Relaxed structures: β-Al1.25In0.25Ga0.5O3/β-AlIn0.25Ga0.75O3 on β-Al1.25In0.25Ga0.5O3(001)

Each layer is strained to the substrate's lattice, and an alloy is one ordered cell. In a superlattice, the layers' middles were held while the interfaces relaxed.

Bulk beta-AlIn0.25Ga0.75O3, strained in its (001) plane (AlIn0.25Ga0.75O3), relaxed in r2SCAN:
{"group": "Pm", "cell": {"a": 5.801, "b": 3.005, "c": 12.157, "beta": 103.54}, "sites": [["Al", "1a", 0.6716, 0, 0.3318], ["Al", "1a", 0.8026, 0, 0.0944], ["Al", "1b", 0.3176, 0.5, 0.1574], ["Al", "1b", 0.7018, 0.5, 0.8549], ["Ga", "1a", 0.2133, 0, 0.9165], ["Ga", "1b", 0.1864, 0.5, 0.3909], ["Ga", "1b", 0.7842, 0.5, 0.5809], ["In", "1a", 0.3202, 0, 0.6585], ["O", "1a", 0.1125, 0, 0.1622], ["O", "1a", 0.2407, 0, 0.4794], ["O", "1a", 0.4621, 0, 0.8429], ["O", "1a", 0.5661, 0, 0.1706], ["O", "1a", 0.7265, 0, 0.4911], ["O", "1a", 0.8951, 0, 0.8516], ["O", "1b", 0.0812, 0.5, 0.6694], ["O", "1b", 0.2658, 0.5, 0.0042], ["O", "1b", 0.4339, 0.5, 0.3167], ["O", "1b", 0.5932, 0.5, 0.684], ["O", "1b", 0.7572, 0.5, 0.0143], ["O", "1b", 0.8682, 0.5, 0.3283]]}

A superlattice of the two layers (23 Al, 12 Ga, 5 In and 60 O atoms), relaxed in r2SCAN:
100
Lattice="12.157 0 0 0 3.005 0 5.4208 0 28.0969" pbc="T T T"
O 8.026 1.502 0.437
O 1.782 0 0.617
Ga 4.526 1.502 1.043
Al 10.891 0 1.214
O 5.529 0 1.349
O 11.791 1.502 1.47
In 7.615 0 1.788
Al 1.453 1.502 1.76
O 3.254 1.502 2.41
O 9.676 0 2.554
O 1.299 0 3.158
O 7.549 1.502 3.332
Al 3.122 0 3.746
Al 9.462 1.502 3.955
O 4.99 0 4.053
O 11.319 1.502 4.234
Ga 6.005 1.502 4.375
Al 12.214 0 4.491
O 2.821 1.502 4.862
O 9.198 0 5.074
O 6.69 1.502 6.04
O 12.603 0 6.231
Ga 3.187 1.502 6.649
Al 9.555 0 6.812
O 4.192 0 6.95
O 10.455 1.502 7.071
In 6.279 0 7.391
Al 12.272 1.502 7.371
O 1.917 1.502 8.015
O 8.339 0 8.152
O 12.12 0 8.761
O 6.214 1.502 8.933
Al 13.944 0 9.348
Al 8.127 1.502 9.555
O 3.654 0 9.652
O 9.982 1.502 9.831
Ga 4.668 1.502 9.971
Al 10.879 0 10.094
O 13.638 1.502 10.461
O 7.861 0 10.671
O 5.347 1.502 11.638
O 11.264 0 11.838
Ga 13.992 1.502 12.251
Al 8.221 0 12.405
O 2.839 0 12.552
O 9.116 1.502 12.676
In 4.921 0 12.984
Al 10.933 1.502 12.985
O 12.734 1.502 13.628
O 7 0 13.737
O 10.779 0 14.375
O 4.864 1.502 14.522
Al 12.609 0 14.964
Al 6.792 1.502 15.117
O 14.479 0 15.274
O 8.643 1.502 15.455
Ga 3.341 1.502 15.596
Al 9.546 0 15.718
O 12.301 1.502 16.075
O 6.488 0 16.21
O 4.011 1.502 17.272
O 9.959 0 17.457
Ga 12.636 1.502 17.87
Ga 6.831 0 18.013
O 13.638 0 18.174
O 7.827 1.502 18.316
In 15.707 0 18.622
Al 9.619 1.502 18.608
O 11.398 1.502 19.264
O 5.599 0 19.423
O 9.442 0 20.009
O 15.647 1.502 20.162
Al 11.258 0 20.604
Al 5.42 1.502 20.775
O 13.121 0 20.914
O 7.282 1.502 21.088
Ga 14.134 1.502 21.24
Al 8.194 0 21.343
O 10.95 1.502 21.713
O 5.117 0 21.865
O 14.807 1.502 22.915
O 8.598 0 23.091
Ga 11.278 1.502 23.508
Ga 5.475 0 23.66
O 12.285 0 23.814
O 6.471 1.502 23.948
Al 8.261 1.502 24.243
In 14.361 0 24.27
O 10.038 1.502 24.9
O 16.401 0 25.077
O 8.084 0 25.644
O 14.297 1.502 25.816
Al 9.896 0 26.238
O 11.756 0 26.541
Al 16.216 1.502 26.456
O 5.925 1.502 26.71
Ga 12.766 1.502 26.866
Al 6.826 0 26.964
O 9.592 1.502 27.351
O 15.951 0 27.574
